Relaxed structures from a DFT study of the aqueous equilibrium [Zr(OH)2(H2O)6]²⁺ + C5H8O2 ⇌ [Zr(C5H7O2)(OH)(H2O)4]²⁺ + 3 H2O; ligand, in any protonation state: acetylacetonate

They can include metastable forms and fragments. Learned potentials proposed many of the starting structures.

A dissolved species (5 C, 16 H, 7 O and 1 Zr atoms, charge +2, singlet), relaxed in B3LYP-D4 in a continuum of water:
29
pbc="F F F"
Zr -0.092 1.178 -0.009
C 1.025 -2.439 2.367
C 0.346 -1.722 1.244
O 0.526 -0.445 1.202
C -0.436 -2.408 0.308
C -1.093 -1.76 -0.746
C -1.922 -2.523 -1.731
O -1.029 -0.487 -0.931
H 0.667 -2.026 3.325
H 0.84 -3.52 2.34
H 2.109 -2.245 2.317
H -0.539 -3.488 0.404
H -2.951 -2.127 -1.718
H -1.937 -3.598 -1.515
H -1.523 -2.353 -2.744
O 1.441 1.891 1.523
O -1.603 1.777 1.008
O -0.893 1.788 -2.038
O 0.354 3.419 -0.42
O 1.804 0.92 -1.245
H 1.44 2.799 1.868
H 1.578 1.29 2.275
H -2.232 2.346 1.467
H -0.576 2.582 -2.497
H -1.087 1.104 -2.7
H 1.281 3.682 -0.548
H -0.028 4.059 0.204
H 1.853 1.241 -2.161
H 2.679 1.062 -0.848

A dissolved species (5 C, 18 H, 8 O and 1 Zr atoms, charge +2, singlet), relaxed in B3LYP-D4 in a continuum of water:
32
pbc="F F F"
Zr -0.683 -0.805 0.362
C 1.092 0.993 -3.361
C 0.978 0.755 -1.886
O -0.018 0.043 -1.505
C 1.917 1.303 -0.994
C 1.814 1.161 0.392
C 2.79 1.814 1.319
O 0.875 0.478 0.959
H 1.955 1.62 -3.615
H 0.166 1.47 -3.722
H 1.177 0.021 -3.876
H 2.732 1.9 -1.398
H 2.244 2.492 1.997
H 3.263 1.042 1.948
H 3.562 2.376 0.78
O -1.413 0.447 2.25
O 0.036 -1.874 2.306
O -1.963 -1.715 -1.39
O -2.327 0.721 -0.181
O 0.45 -2.356 -0.173
O -2.449 -1.996 1.213
H -0.693 0.842 2.769
H -2.02 0.04 2.89
H 0.354 -1.335 3.049
H 0.736 -2.521 2.113
H -2.924 -1.573 -1.384
H -1.649 -1.354 -2.237
H -2.359 1.075 -1.085
H -2.394 1.476 0.427
H 0.559 -2.584 -1.108
H -3.363 -1.76 0.98
H -2.444 -2.199 2.162

A dissolved species (5 C, 14 H, 6 O and 1 Zr atoms, charge +2, singlet), relaxed in B3LYP-D4 in a continuum of water:
26
pbc="F F F"
Zr -1.036 0.6 -0.798
C 0.346 0.079 3.377
C 0.495 0.069 1.891
O -0.541 0.446 1.214
C 1.693 -0.32 1.276
C 1.884 -0.322 -0.112
C 3.189 -0.716 -0.721
O 0.952 0.021 -0.943
H 0.076 1.098 3.703
H -0.492 -0.58 3.657
H 1.261 -0.245 3.886
H 2.525 -0.618 1.911
H 3.024 -1.561 -1.41
H 3.571 0.123 -1.326
H 3.931 -0.995 0.037
O -3.194 0.657 -0.276
O -1.256 0.303 -2.993
O -1.595 -1.585 -0.839
O -0.979 2.489 -1.069
H -3.658 -0.056 0.196
H -3.653 1.491 -0.076
H -1.055 1.005 -3.634
H -1.107 -0.551 -3.434
H -2.325 -1.953 -1.365
H -0.908 -2.27 -0.777
H -1.147 3.39 -1.373

A dissolved species (5 C, 16 H, 7 O and 1 Zr atoms, charge +2, singlet), relaxed in B3LYP-D4 in a continuum of water:
29
pbc="F F F"
Zr 1.067 -0.056 -0.504
C -3.195 0.996 -1.356
C -2.023 0.731 -0.465
O -0.921 0.427 -1.06
C -2.134 0.817 0.929
C -1.054 0.582 1.788
C -1.203 0.694 3.273
O 0.12 0.26 1.363
H -2.945 1.821 -2.044
H -3.383 0.105 -1.977
H -4.098 1.249 -0.788
H -3.098 1.082 1.361
H -0.933 -0.269 3.736
H -2.222 0.973 3.566
H -0.489 1.445 3.65
O 0.62 -2.277 -0.306
O 1.805 1.696 -0.773
O 3.03 -0.837 -1.462
O 0.734 -0.63 -2.668
O 2.521 -0.56 1.184
H 0.948 -2.794 0.449
H 0.617 -2.87 -1.076
H 2.451 2.379 -0.989
H 3.209 -1.791 -1.414
H 3.851 -0.393 -1.189
H -0.047 -0.259 -3.112
H 1.474 -0.628 -3.297
H 2.12 -0.618 2.068
H 3.177 -1.273 1.112

A dissolved species with 12 outer waters (5 C, 40 H, 19 O and 1 Zr atoms, charge +2, singlet), relaxed in B3LYP-D4 in a continuum of water:
65
pbc="F F F"
Zr -0.694 0.72 0.566
C -5.17 1.077 0.476
C -3.804 1.334 1.037
O -2.827 0.763 0.423
C -3.628 2.144 2.166
C -2.367 2.396 2.725
C -2.219 3.248 3.949
O -1.28 1.916 2.238
H -5.198 1.417 -0.573
H -5.359 -0.009 0.468
H -5.956 1.585 1.048
H -4.505 2.586 2.635
H -1.753 2.648 4.748
H -3.181 3.641 4.299
H -1.534 4.082 3.729
O -1.124 -1.475 0.367
O -0.002 2.467 -0.104
O 1.252 -0.002 -0.248
O -1.218 0.476 -1.633
O 0.382 -0.034 2.357
H -1.088 -2.08 1.153
H -0.881 -1.996 -0.443
H 0.376 2.543 -1.011
H 1.557 -0.948 -0.298
H 2.028 0.582 -0.436
H -2.068 0.041 -1.797
H -0.558 0.08 -2.277
H -0.217 -0.196 3.14
H 0.946 -0.849 2.283
O 4.236 -2.711 -2.043
H 5.112 -2.621 -1.633
H 4.313 -3.475 -2.637
O -0.222 -0.293 -5.987
H -1.008 -0.793 -6.261
H -0.442 0.631 -6.183
O -0.294 -2.802 -1.828
H -0.783 -3.513 -2.269
H -0.09 -2.118 -2.515
O -1.371 -0.806 4.217
H -1.347 -1.704 3.815
H -1.069 -0.925 5.13
O 1.275 2.56 -2.599
H 2.115 2.309 -2.165
H 0.971 1.741 -3.023
O 0.424 -0.67 -3.345
H 0.194 -0.535 -4.295
H 1.409 -0.577 -3.269
O 1.701 -2.39 2.263
H 1.936 -2.56 1.315
H 2.497 -2.564 2.787
O 3.115 -0.376 -3.117
H 3.542 -1.186 -2.76
H 3.243 0.298 -2.43
O 2.018 -2.572 -0.397
H 2.822 -2.687 -0.953
H 1.254 -2.878 -0.937
O -0.923 -3 2.588
H 0.064 -3.002 2.588
H -1.201 -3.929 2.586
O 3.298 1.711 -0.784
H 3.075 2.356 -0.061
H 4.235 1.491 -0.667
O 2.268 3.364 1.102
H 2.349 2.993 1.994
H 1.373 3.077 0.785

A dissolved species with 12 outer waters (5 C, 40 H, 19 O and 1 Zr atoms, charge +2, singlet), relaxed in B3LYP-D4 in a continuum of water:
65
pbc="F F F"
Zr -0.401 0.513 -0.11
C -4.736 1.44 -0.881
C -3.484 1.403 -0.058
O -2.45 0.892 -0.624
C -3.469 1.917 1.247
C -2.319 1.908 2.046
C -2.331 2.482 3.43
O -1.199 1.413 1.652
H -4.578 2.114 -1.74
H -4.937 0.436 -1.288
H -5.601 1.791 -0.305
H -4.385 2.341 1.654
H -2.047 1.696 4.15
H -3.312 2.891 3.701
H -1.566 3.272 3.499
O -1.106 -1.619 -0.043
O 0.459 2.256 -0.493
O 1.535 -0.309 -0.863
O -0.613 0.144 -2.331
O 0.742 -0.266 1.681
H -0.924 -2.231 0.732
H -1.094 -2.161 -0.868
H 1.144 2.442 -1.172
H 1.662 -1.266 -1.089
H 2.412 0.086 -0.631
H -1.385 0.53 -2.824
H 0.201 0.282 -2.909
H 0.202 -0.459 2.497
H 1.295 -1.071 1.515
O 2.599 2.496 -2.295
H 3.023 3.318 -2.582
H 3.217 2.074 -1.656
O 0.44 -0.928 6.237
H 0.767 -1.792 6.536
H 1.221 -0.352 6.259
O 1.865 -2.888 -1.566
H 0.961 -3.005 -1.932
H 2.42 -2.64 -2.339
O -0.75 -2.675 -2.495
H -1.384 -3.143 -3.059
H -0.788 -1.729 -2.751
O 3.179 -1.748 -3.732
H 4.095 -1.479 -3.554
H 3.227 -2.247 -4.563
O 1.48 0.535 -3.898
H 2.077 -0.243 -3.857
H 1.958 1.251 -3.419
O -0.728 -1.029 3.779
H -0.302 -0.993 4.673
H -1.568 -0.552 3.865
O -0.569 -3.202 2.024
H 0.4 -3.197 1.865
H -0.692 -2.552 2.751
O 2.045 -2.647 1.233
H 2.9 -2.888 1.618
H 2.115 -2.83 0.27
O 3.78 1.064 -0.273
H 3.438 1.49 0.555
H 4.654 0.702 -0.066
O -2.601 1.182 -3.823
H -3.485 0.992 -3.471
H -2.599 0.787 -4.71
O 2.308 2.177 1.739
H 1.688 2.486 1.046
H 1.891 1.335 2.01

A dissolved species with 12 outer waters (5 C, 42 H, 20 O and 1 Zr atoms, charge +2, singlet), relaxed in B3LYP-D4 in a continuum of water:
68
pbc="F F F"
Zr 0.472 -0.579 -0.175
C 2.452 1.167 -3.858
C 2.23 0.984 -2.385
O 1.3 0.177 -2.05
C 3.02 1.684 -1.453
C 2.841 1.561 -0.075
C 3.709 2.309 0.891
O 1.938 0.805 0.45
H 3.322 1.799 -4.072
H 1.552 1.626 -4.298
H 2.578 0.182 -4.335
H 3.801 2.345 -1.823
H 3.075 2.932 1.541
H 4.227 1.587 1.542
H 4.447 2.938 0.38
O -0.517 0.302 1.732
O 1.507 -1.552 1.7
O -0.893 -1.353 -1.909
O -0.8 1.193 -0.748
O 1.621 -2.153 -0.777
O -1.077 -2.095 0.646
H -0.102 1.093 2.165
H -0.746 -0.328 2.452
H 1.777 -0.886 2.401
H 2.332 -1.934 1.358
H -1.85 -1.267 -1.681
H -0.769 -2.325 -2.121
H -0.895 1.512 -1.695
H -1.699 1.242 -0.323
H 1.828 -2.204 -1.721
H -1.975 -1.976 0.254
H -1.218 -2.102 1.625
O -3.31 -1.28 -0.682
H -4.182 -1.666 -0.849
H -3.45 -0.415 -0.225
O 0.656 2.455 2.855
H 0.575 2.991 2.023
H 0.111 2.901 3.52
O -1.055 2.142 -3.202
H -1.059 1.341 -3.784
H -1.922 2.556 -3.325
O 0.317 3.568 0.404
H -0.394 4.223 0.341
H -0.044 2.763 -0.027
O -0.598 -3.937 -2.508
H -0.243 -4.319 -1.668
H -1.45 -4.375 -2.652
O 0.778 -3.478 3.658
H 0.6 -4.364 3.305
H 1.113 -2.963 2.894
O -4.713 3.231 1.05
H -5.494 3.032 1.59
H -4.281 3.969 1.509
O -3.092 1.086 0.621
H -3.672 1.863 0.823
H -2.564 0.906 1.419
O -1.301 -1.766 3.334
H -0.661 -2.45 3.65
H -2.139 -1.918 3.795
O 2.24 0.22 3.547
H 1.96 -0.038 4.439
H 1.758 1.054 3.357
O -0.888 -0.255 -4.484
H -0.859 -0.701 -3.607
H -1.7 -0.579 -4.903
O 0.572 -4.544 -0.073
H -0.155 -4.237 0.493
H 1.058 -3.7 -0.272

A dissolved species with 12 outer waters (5 C, 42 H, 20 O and 1 Zr atoms, charge +2, singlet), relaxed in B3LYP-D4 in a continuum of water:
68
pbc="F F F"
Zr 0.905 -0.346 0.537
C 3.007 2.27 -2.463
C 2.863 1.572 -1.144
O 1.745 0.977 -0.942
C 3.898 1.6 -0.197
C 3.75 1.045 1.08
C 4.828 1.178 2.114
O 2.694 0.415 1.449
H 3.982 2.762 -2.568
H 2.204 3.018 -2.566
H 2.872 1.539 -3.276
H 4.818 2.128 -0.439
H 4.421 1.705 2.993
H 5.132 0.174 2.451
H 5.703 1.721 1.735
O 0.271 0.788 2.435
O 1.378 -1.733 2.44
O -0.057 -0.85 -1.481
O -0.746 1.278 0.093
O 2.026 -1.886 -0.177
O -0.947 -1.533 0.983
H 0.918 0.729 3.176
H -0.609 0.587 2.851
H 1.752 -1.2 3.18
H 2.046 -2.441 2.252
H -0.669 -1.627 -1.597
H -0.439 -0.095 -1.996
H -0.833 1.539 -0.865
H -0.628 2.09 0.61
H 1.947 -2.056 -1.127
H -1.818 -1.149 0.688
H -1.092 -1.916 1.881
O -4.445 0.134 2.573
H -4.871 0.997 2.69
H -3.612 0.18 3.103
O -3.502 0.943 -3.652
H -3.77 0.127 -3.157
H -4.228 1.575 -3.539
O 2.068 0.089 4.395
H 1.824 -0.013 5.328
H 2.962 0.466 4.394
O -1.98 0.106 3.796
H -1.931 0.475 4.692
H -1.732 -0.844 3.885
O 3.244 -3.486 1.534
H 2.946 -4.404 1.45
H 2.895 -3.017 0.728
O -1.049 1.432 -2.519
H -0.504 1.762 -3.276
H -1.964 1.335 -2.877
O -1.733 -2.881 -2.003
H -1.847 -3.483 -1.252
H -2.594 -2.403 -2.08
O 0.226 2.103 -4.836
H -0.547 1.781 -5.362
H 0.295 3.049 -5.033
O -3.957 -1.255 -2.119
H -4.846 -1.64 -2.075
H -3.782 -0.86 -1.224
O -1.041 -2.443 3.553
H -0.069 -2.431 3.421
H -1.281 -3.341 3.825
O -3.148 -0.222 0.227
H -3.699 -0.057 1.036
H -2.551 0.547 0.149
O -2.002 0.981 -5.989
H -2.483 1.466 -6.676
H -2.615 0.95 -5.217
